Relaxed surfaces of Nb2Cr2C3 (R-3m)

Miller indices refer to the conventional cell with roughly a = 3.0 Å, c = 27.5 Å. A slab's termination, or an adsorbate's site, needn't be the most stable one. Unless it was free, the lattice is the bulk crystal's, which may come from another functional.

A (10-17) slab (15 C, 10 Cr and 10 Nb atoms), relaxed in r2SCAN:
35
Lattice="3.0831 0 0 -1.5415 11.4282 0 0 0 24.2557" pbc="T T F"
C 1.542 2.665 7.552
C 0 10.929 7.621
Nb 0 1.115 7.728
C 1.542 5.87 7.661
Cr 1.542 9.657 7.696
Nb 0 4.227 7.763
Cr 0 7.106 7.976
Cr 0 11.081 9.715
C 0 4.137 9.844
C 0 0.915 9.854
Nb 1.542 2.546 9.876
Nb 1.542 5.746 9.947
C 0 7.381 9.922
Cr 1.542 8.636 10.135
Cr 0 1.128 11.861
C 1.542 2.354 12.118
Nb 0 4.017 12.078
C 1.542 5.606 12.127
C 1.542 8.859 12.136
Nb 0 7.195 12.176
Cr 0 10.084 12.394
Cr 1.542 2.576 14.119
C 0 3.832 14.332
Nb 1.542 5.467 14.308
C 0 7.076 14.41
Nb 1.542 8.667 14.379
C 0 10.298 14.4
Cr 0 0.131 14.539
Cr 0 4.106 16.278
Nb 0 6.986 16.491
Nb 0 10.097 16.527
C 0 0.284 16.634
Cr 1.542 1.555 16.559
C 1.542 5.342 16.594
C 1.542 8.548 16.703

A (0001) slab (6 C, 4 Cr and 4 Nb atoms), relaxed in r2SCAN:
14
Lattice="3.0831 0 0 -1.5415 2.67 0 0 0 31.6147" pbc="T T F"
Cr 0 0 7.405
C 0 1.78 8.266
Nb 1.542 0.89 9.682
C 0 0 11.018
Nb 0 1.78 12.351
C 1.542 0.89 13.736
Cr 0 0 14.646
Cr 0 1.78 16.969
C 1.542 0.89 17.879
Nb 0 0 19.263
C 0 1.78 20.597
Nb 1.542 0.89 21.933
C 0 0 23.349
Cr 0 1.78 24.209

A (1 0 -1 10) slab (18 C, 12 Cr and 12 Nb atoms), relaxed in r2SCAN:
42
Lattice="3.0831 0 0 0 13.0767 0 0 0 25.6542" pbc="T T F"
C 0 8.908 7.365
Cr 1.542 10.146 7.448
C 0 5.754 7.832
Nb 1.542 7.316 7.783
Nb 1.542 4.267 8.271
C 0 2.659 8.435
Cr 1.542 1.421 8.717
C 1.542 10.87 9.307
Cr 0 12.144 9.443
Nb 0 9.246 9.658
C 1.542 7.617 9.834
Nb 0 6.043 10.151
C 1.542 4.433 10.401
Cr 0 3.16 10.476
Cr 1.542 0.856 11.347
C 0 12.651 11.355
Nb 1.542 11.018 11.6
C 0 9.446 11.849
Nb 1.542 7.88 12.055
Cr 1.542 4.977 12.343
C 0 6.24 12.376
C 1.542 1.386 13.278
Cr 0 2.649 13.311
Nb 0 12.822 13.599
C 1.542 11.256 13.805
Nb 0 9.684 14.054
Cr 0 6.769 14.307
C 1.542 8.051 14.299
Cr 1.542 4.465 15.178
C 0 3.193 15.253
Nb 1.542 1.582 15.503
C 0 0.009 15.82
Nb 1.542 11.456 15.997
Cr 1.542 8.558 16.211
C 0 9.832 16.347
Cr 0 6.204 16.937
C 1.542 4.967 17.219
Nb 0 3.358 17.383
C 1.542 1.872 17.822
Nb 0 0.309 17.871
Cr 0 10.556 18.206
C 1.542 11.795 18.289

A (10-14) slab (15 C, 10 Cr and 10 Nb atoms), relaxed in r2SCAN:
35
Lattice="3.0831 0 0 0 10.2207 0 0 0 27.2702" pbc="T T F"
Cr 0 3.009 7.831
C 1.542 4.236 7.961
Nb 0 5.809 8.399
C 1.542 7.347 8.538
Nb 0 8.826 9.079
C 1.542 0.242 9.291
Cr 0 1.38 9.811
Cr 1.542 3.965 10.054
C 0 5.173 10.436
Nb 1.542 6.759 10.796
C 0 8.322 11.101
Nb 1.542 9.878 11.525
C 0 1.263 11.82
Cr 1.542 2.413 12.312
Cr 0 4.962 12.453
C 1.542 6.111 12.954
Nb 0 7.752 13.247
C 1.542 9.293 13.629
Nb 0 0.614 14.012
C 1.542 2.254 14.304
Cr 0 3.404 14.806
Cr 1.542 5.953 14.947
C 0 7.102 15.439
Nb 1.542 8.708 15.734
C 0 0.044 16.158
Nb 1.542 1.607 16.463
C 0 3.193 16.823
Cr 1.542 4.4 17.204
Cr 0 6.986 17.448
C 1.542 8.123 17.968
Nb 0 9.761 18.18
C 1.542 1.019 18.721
Nb 0 2.557 18.86
C 1.542 4.13 19.298
Cr 0 5.357 19.428
